Relaxed structures: Fm-3m CsF(110) on P42/mnm TiO2(110)

3 cells of CsF(110) on 4 of TiO2(110), with [001] along [001]; the film is strained by +2.8% and −0.6% in the plane and −1.5% along its normal. The learned potential PET-MAD placed the film on the substrate, for up to three pairs of terminations. DFT then relaxed up to 6 Å on each side of the interface, with the rest of the substrate held and the rest of the film rigid, and the same atoms of each slab alone.

The interface (27 Cs, 27 F, 96 O and 48 Ti atoms), relaxed in r2SCAN+rVV10:
198
Lattice="5.9148 0 0 0 12.9754 0 0 0 51.2" pbc="T T F"
O 0.01 6.484 6.75
O 2.968 6.484 6.75
O 0.01 12.972 6.75
O 2.968 12.972 6.75
Ti 1.497 0.003 7.812
Ti 4.454 0.003 7.812
Ti 1.497 6.491 7.812
Ti 4.454 6.491 7.812
O 1.484 2.026 7.878
O 4.441 2.026 7.878
O 1.485 4.46 7.884
O 4.442 4.46 7.884
O 1.484 8.514 7.878
O 4.441 8.514 7.878
O 1.485 10.948 7.884
O 4.442 10.948 7.884
Ti 0.004 3.245 8.206
Ti 2.961 3.245 8.206
Ti 0.004 9.732 8.206
Ti 2.961 9.732 8.206
O 0 0.003 9.289
O 2.958 0.003 9.289
O 0 6.491 9.289
O 2.958 6.491 9.289
O 0 3.242 10.003
O 2.957 3.242 10.003
O 0 9.73 10.003
O 2.957 9.73 10.003
Ti 0.012 -0.001 11.141
Ti 2.969 -0.001 11.141
Ti 0.012 6.487 11.141
Ti 2.969 6.487 11.141
O 1.478 1.298 11.25
O 4.436 1.298 11.25
O 1.478 5.187 11.249
O 4.435 5.187 11.249
O 1.478 7.786 11.25
O 4.436 7.786 11.25
O 1.478 11.675 11.249
O 4.435 11.675 11.249
Ti 1.478 3.243 11.361
Ti 4.436 3.243 11.361
Ti 1.478 9.731 11.361
Ti 4.436 9.731 11.361
O 0 3.244 12.537
O 2.957 3.244 12.537
O 0 9.732 12.537
O 2.957 9.732 12.537
O 0 0 13.241
O 2.957 0 13.241
O 0 6.488 13.241
O 2.957 6.488 13.241
Ti 1.479 0 14.511
Ti 4.436 0 14.511
O 1.479 1.974 14.511
O 4.436 1.974 14.511
Ti 0 3.244 14.511
Ti 2.957 3.244 14.511
O 1.479 4.514 14.511
O 4.436 4.514 14.511
Ti 1.479 6.488 14.511
Ti 4.436 6.488 14.511
O 1.479 8.462 14.511
O 4.436 8.462 14.511
Ti 0 9.732 14.511
Ti 2.957 9.732 14.511
O 1.479 11.001 14.511
O 4.436 11.001 14.511
O 0 0 15.781
O 2.957 0 15.781
O 0 6.488 15.781
O 2.957 6.488 15.781
O 0 3.244 16.485
O 2.957 3.244 16.485
O 0 9.732 16.485
O 2.957 9.732 16.485
Ti 0 0 17.755
Ti 2.957 0 17.755
O 1.479 1.27 17.755
O 4.436 1.27 17.755
Ti 1.479 3.244 17.755
Ti 4.436 3.244 17.755
O 1.479 5.218 17.755
O 4.436 5.218 17.755
Ti 0 6.488 17.755
Ti 2.957 6.488 17.755
O 1.479 7.758 17.755
O 4.436 7.758 17.755
Ti 1.479 9.732 17.755
Ti 4.436 9.732 17.755
O 1.479 11.705 17.755
O 4.436 11.705 17.755
O 0 3.244 19.025
O 2.957 3.244 19.025
O 0 9.732 19.025
O 2.957 9.732 19.025
O 0 0 19.729
O 2.957 0 19.729
O 0 6.488 19.729
O 2.957 6.488 19.729
Ti 1.456 0.033 20.897
Ti 1.479 6.521 20.906
Ti 4.434 6.522 20.907
Ti 4.335 0.031 21.027
O 1.477 1.97 21.011
O 4.44 1.973 21.015
O 1.482 4.549 20.996
O 4.434 4.549 20.993
O 1.48 8.423 20.995
O 4.437 8.424 20.994
O 1.48 11.008 21.009
O 4.436 11.005 21.013
Ti 2.952 3.274 21.081
Ti 5.909 3.263 21.077
Ti 2.95 9.756 21.092
Ti 5.91 9.765 21.084
O 0.003 12.962 22.241
O 2.971 0.007 22.299
O 2.962 6.486 22.282
O 5.913 6.481 22.266
O 0.003 3.294 22.964
O 2.965 3.284 22.971
O 0.005 9.698 22.96
O 2.958 9.692 22.963
Ti 0.013 12.962 24.018
Ti 0.011 6.477 24.054
Ti 2.946 6.489 24.08
O 1.447 1.242 24.33
O 4.499 1.243 24.343
Ti 4.454 3.251 24.344
Ti 2.962 0.009 24.395
Ti 1.497 3.236 24.429
O 1.481 5.264 24.393
O 4.441 5.274 24.438
O 1.474 7.697 24.39
O 4.444 7.687 24.424
Ti 1.483 9.737 24.447
Ti 4.444 9.721 24.354
O 1.467 11.735 24.355
O 4.476 11.736 24.368
O 2.984 3.213 25.505
O 0.002 3.256 25.508
O 2.982 9.72 25.492
O 5.899 9.697 25.499
F 2.985 0.093 26.241
Cs 4.829 6.604 27.653
Cs 4.576 2.095 27.834
F 1.924 6.44 27.798
Cs 4.43 10.89 27.91
F 1.342 10.983 28.376
F 4.753 4.324 29.666
Cs 1.728 8.625 29.711
Cs 1.792 4.496 29.787
F 4.679 8.57 29.811
F 4.67 0.17 29.922
Cs 1.722 0.055 30.01
F 1.788 2.336 31.894
F 1.769 6.474 31.906
Cs 4.73 6.539 31.898
Cs 4.787 10.811 31.855
Cs 4.745 2.274 31.971
F 1.839 10.893 31.974
Cs 1.806 0.069 33.982
F 4.763 0.069 33.982
Cs 1.806 4.394 33.982
F 4.763 4.394 33.982
Cs 1.806 8.719 33.982
F 4.763 8.719 33.982
F 1.806 2.232 36.055
Cs 4.763 2.232 36.055
F 1.806 6.557 36.055
Cs 4.763 6.557 36.055
F 1.806 10.882 36.055
Cs 4.763 10.882 36.055
Cs 1.806 0.069 38.128
F 4.763 0.069 38.128
Cs 1.806 4.394 38.128
F 4.763 4.394 38.128
Cs 1.806 8.719 38.128
F 4.763 8.719 38.128
F 1.794 2.235 40.163
Cs 4.753 2.229 40.231
F 1.794 6.56 40.163
Cs 4.753 6.554 40.231
F 1.794 10.885 40.163
Cs 4.753 10.879 40.231
Cs 1.811 0.072 42.292
Cs 1.811 4.397 42.292
Cs 1.811 8.723 42.292
F 4.762 0.067 42.461
F 4.762 4.392 42.461
F 4.762 8.717 42.461
F 1.804 2.239 44.17
F 1.804 6.564 44.17
F 1.804 10.889 44.17
Cs 4.765 2.227 44.379
Cs 4.765 6.552 44.379
Cs 4.765 10.877 44.379

The strained slab of Fm-3m CsF(110) alone (27 Cs and 27 F atoms), relaxed in r2SCAN+rVV10:
54
Lattice="5.9148 0 0 0 12.9754 0 0 0 30.24" pbc="T T F"
Cs 4.797 2.232 6.852
Cs 4.815 6.559 6.853
Cs 4.802 10.886 6.854
F 1.836 2.236 7.024
F 1.857 6.563 7.02
F 1.841 10.891 7.024
F 4.802 0.072 8.758
F 4.804 4.395 8.754
F 4.811 8.722 8.755
Cs 1.846 0.076 8.904
Cs 1.847 4.4 8.9
Cs 1.854 8.726 8.899
F 1.849 2.239 11.034
Cs 4.808 2.234 10.971
F 1.848 6.563 11.032
Cs 4.807 6.559 10.973
F 1.86 10.887 11.034
Cs 4.817 10.885 10.973
Cs 1.857 0.074 13.058
F 4.815 0.074 13.058
Cs 1.857 4.399 13.058
F 4.815 4.399 13.058
Cs 1.857 8.725 13.058
F 4.815 8.725 13.058
F 1.857 2.237 15.131
Cs 4.815 2.237 15.131
F 1.857 6.562 15.131
Cs 4.815 6.562 15.131
F 1.857 10.887 15.131
Cs 4.815 10.887 15.131
Cs 1.857 0.074 17.204
F 4.815 0.074 17.204
Cs 1.857 4.399 17.204
F 4.815 4.399 17.204
Cs 1.857 8.725 17.204
F 4.815 8.725 17.204
F 1.846 2.24 19.239
F 1.846 6.565 19.239
F 1.846 10.89 19.239
Cs 4.804 2.234 19.307
Cs 4.804 6.559 19.307
Cs 4.804 10.884 19.307
Cs 1.863 0.078 21.368
Cs 1.863 4.403 21.368
Cs 1.863 8.728 21.368
F 4.814 0.072 21.536
F 4.814 4.397 21.536
F 4.814 8.722 21.536
F 1.855 2.244 23.245
F 1.855 6.569 23.245
F 1.855 10.894 23.245
Cs 4.816 2.232 23.454
Cs 4.816 6.557 23.454
Cs 4.816 10.882 23.454
